Relaxed point defects in K3GeTe3 (C2/c)

Each is one defect in a periodic cell, named by the atoms that it adds and removes. Nearby atoms may have rearranged, and its site needn't be the most stable one. Unless it was free, the lattice is the bulk crystal's, which may come from another functional.

One interstitial H atom (Ge8HK24Te24, charge +1), loosely relaxed in r2SCAN+rVV10:
57
Lattice="0 -13.4399 0 -7.0645 -6.7199 -9.5638 8.8827 -6.7199 -9.6194" pbc="T T T"
K 1.556 -21.548 -16.822
K 1.602 -12.182 -16.683
K 0.052 -17.455 -15.713
Te 2.75 -15.098 -15.194
Ge -1.447 -23.419 -14.703
Te 3.163 -19.218 -14.685
Te -0.465 -21.081 -14.079
Ge 4.175 -16.908 -14.035
Te 0.033 -11.749 -13.529
K 2.675 -9.297 -13.266
K 4.734 -13.189 -12.828
Te -1.894 -16.648 -12.624
Te 6.081 -9.917 -12.632
K -3.25 -19.901 -12.349
K 1.076 -14.75 -12.159
K 1.126 -18.7 -12.004
K 5.376 -19.913 -11.599
K -2.567 -13.19 -11.581
Te 4.075 -16.578 -11.453
Te -3.951 -9.922 -11.342
K 7.527 -16.207 -10.893
K -0.604 -9.242 -10.875
Te -5.698 -18.621 -10.161
Te 2.763 -12.298 -10.064
H 1.17 -11.738 -10.064
Ge 6.103 -10.164 -10.059
Ge -1.909 -16.857 -10.019
Te 2.561 -7.889 -10.013
Te -5.273 -14.437 -9.858
Te 6.87 -12.535 -9.37
Te -0.885 -19.147 -9.312
Ge -4.263 -16.732 -9.163
Ge 3.804 -9.961 -9.15
Te -0.474 -14.955 -9.023
Te 7.459 -8.285 -8.972
K 2.22 -17.321 -8.328
K -5.762 -10.775 -8.323
Te -2.258 -10.293 -7.808
Te 5.696 -17.009 -7.728
K -3.628 -7.004 -7.661
K 4.441 -13.725 -7.229
K 0.693 -8.067 -7.206
K 0.68 -12.229 -7.086
K -2.983 -13.702 -6.821
Te -4.287 -16.981 -6.566
Te 3.64 -10.203 -6.583
K 5.084 -6.957 -6.638
K -0.834 -17.431 -6.092
Te 1.814 -15.047 -5.437
Ge -2.344 -10.028 -5.216
Te 2.266 -5.761 -5.067
Te -1.319 -7.736 -4.537
Ge 3.24 -3.461 -4.362
Te -0.984 -11.901 -4.099
K 1.703 -9.493 -3.475
K 0.184 -14.689 -2.406
K 0.167 -5.384 -2.38

One interstitial H atom (Ge8HK24Te24, charge -1), loosely relaxed in r2SCAN+rVV10:
57
Lattice="0 -13.4399 0 -7.0645 -6.7199 -9.5638 8.8827 -6.7199 -9.6194" pbc="T T T"
K 1.592 -21.577 -16.808
K 1.619 -12.222 -16.84
K 0.035 -17.48 -15.673
Te 2.75 -15.046 -15.098
Ge -1.516 -23.475 -14.947
Te 3.19 -19.229 -14.625
Te -0.485 -21.147 -14.164
Ge 4.161 -16.892 -13.986
Te -0.009 -11.85 -13.805
K 2.598 -9.468 -13.119
Te -1.868 -16.592 -12.592
Te 6.062 -9.914 -12.628
K -3.253 -19.86 -12.51
K 4.721 -13.189 -12.382
K 1.103 -14.656 -12.082
K 1.092 -18.783 -12
K -2.589 -13.026 -11.686
K 5.428 -19.886 -11.514
Te 4.061 -16.616 -11.406
K 7.585 -16.082 -10.919
Te -4.139 -9.478 -10.916
K -0.533 -9.454 -10.911
Te -5.651 -18.505 -10.255
Te 2.219 -11.923 -10.174
Ge -1.891 -16.814 -9.993
Ge 6.023 -10.181 -10.034
Te 2.659 -7.741 -9.909
Te -5.209 -14.326 -9.834
Te 7.032 -12.485 -9.365
H -4.632 -8.808 -9.433
Te -0.896 -19.112 -9.286
Ge -4.241 -16.659 -9.175
Ge 3.669 -10.034 -9.205
Te -0.483 -14.903 -9.011
Te 7.441 -8.322 -8.969
K 2.257 -17.369 -8.268
K -5.782 -10.827 -8.168
Te 5.814 -16.997 -8.001
Te -2.213 -10.28 -7.683
K 4.343 -13.741 -7.573
K -3.631 -6.996 -7.628
K 0.654 -8.101 -7.182
K 0.708 -12.24 -7.027
K 4.993 -6.936 -6.829
K -2.936 -13.68 -6.736
Te -4.299 -16.947 -6.586
Te 3.665 -10.246 -6.604
K -0.815 -17.421 -6.085
Te 1.873 -15.096 -5.467
Ge -2.352 -9.973 -5.128
Te 2.25 -5.805 -5.148
Te -1.41 -7.634 -4.48
Ge 3.314 -3.513 -4.25
Te -0.949 -11.797 -3.989
K 1.756 -9.312 -3.528
K 0.107 -14.613 -2.455
K 0.269 -5.205 -2.394

One interstitial H atom (Ge8HK24Te24, atomic moments summing to 0.6 μB), loosely relaxed in r2SCAN+rVV10:
57
Lattice="0 -13.4399 0 -7.0645 -6.7199 -9.5638 8.8827 -6.7199 -9.6194" pbc="T T T"
K 1.594 -21.542 -16.798
K 1.585 -12.207 -16.766
K 0.035 -17.446 -15.661
Te 2.742 -15.043 -15.064
Ge -1.44 -23.405 -14.883
Te 3.192 -19.213 -14.623
Te -0.479 -21.094 -14.139
Ge 4.164 -16.886 -13.963
Te -0.063 -11.811 -13.722
K 2.637 -9.425 -13.095
Te -1.862 -16.614 -12.581
Te 6.083 -9.911 -12.606
K -3.243 -19.868 -12.465
K 4.743 -13.181 -12.367
K 1.118 -18.752 -11.975
K 1.122 -14.658 -12.037
K 5.432 -19.893 -11.561
K -2.534 -13.142 -11.575
Te 4.088 -16.609 -11.378
Te -4.02 -9.74 -11.167
K 7.587 -16.134 -10.89
K -0.436 -9.417 -10.857
Te -5.663 -18.595 -10.195
Te 2.245 -11.872 -10.199
Ge -1.906 -16.85 -9.984
Ge 6.046 -10.154 -10.009
Te -5.24 -14.388 -9.85
Te 2.691 -7.693 -9.872
H -4.45 -8.821 -9.805
Te -0.924 -19.159 -9.294
Te 7.023 -12.462 -9.31
Ge -4.259 -16.702 -9.164
Ge 3.69 -9.996 -9.183
Te -0.49 -14.953 -8.975
Te 7.478 -8.285 -8.973
K 2.201 -17.41 -8.327
K -5.789 -10.757 -8.191
Te 5.731 -16.966 -7.917
Te -2.287 -10.245 -7.709
K 4.297 -13.695 -7.618
K -3.646 -6.961 -7.55
K 0.643 -8.098 -7.182
K 0.66 -12.155 -7.113
K 4.983 -6.938 -6.826
K -2.947 -13.681 -6.738
Te -4.322 -16.944 -6.57
Te 3.651 -10.227 -6.586
K -0.879 -17.454 -6.081
Te 1.791 -15.029 -5.526
Ge -2.361 -9.978 -5.135
Te 2.238 -5.77 -5.077
Te -1.396 -7.649 -4.481
Ge 3.258 -3.434 -4.506
Te -0.935 -11.815 -4.038
K 1.752 -9.384 -3.503
K 0.147 -14.652 -2.443
K 0.183 -5.3 -2.365
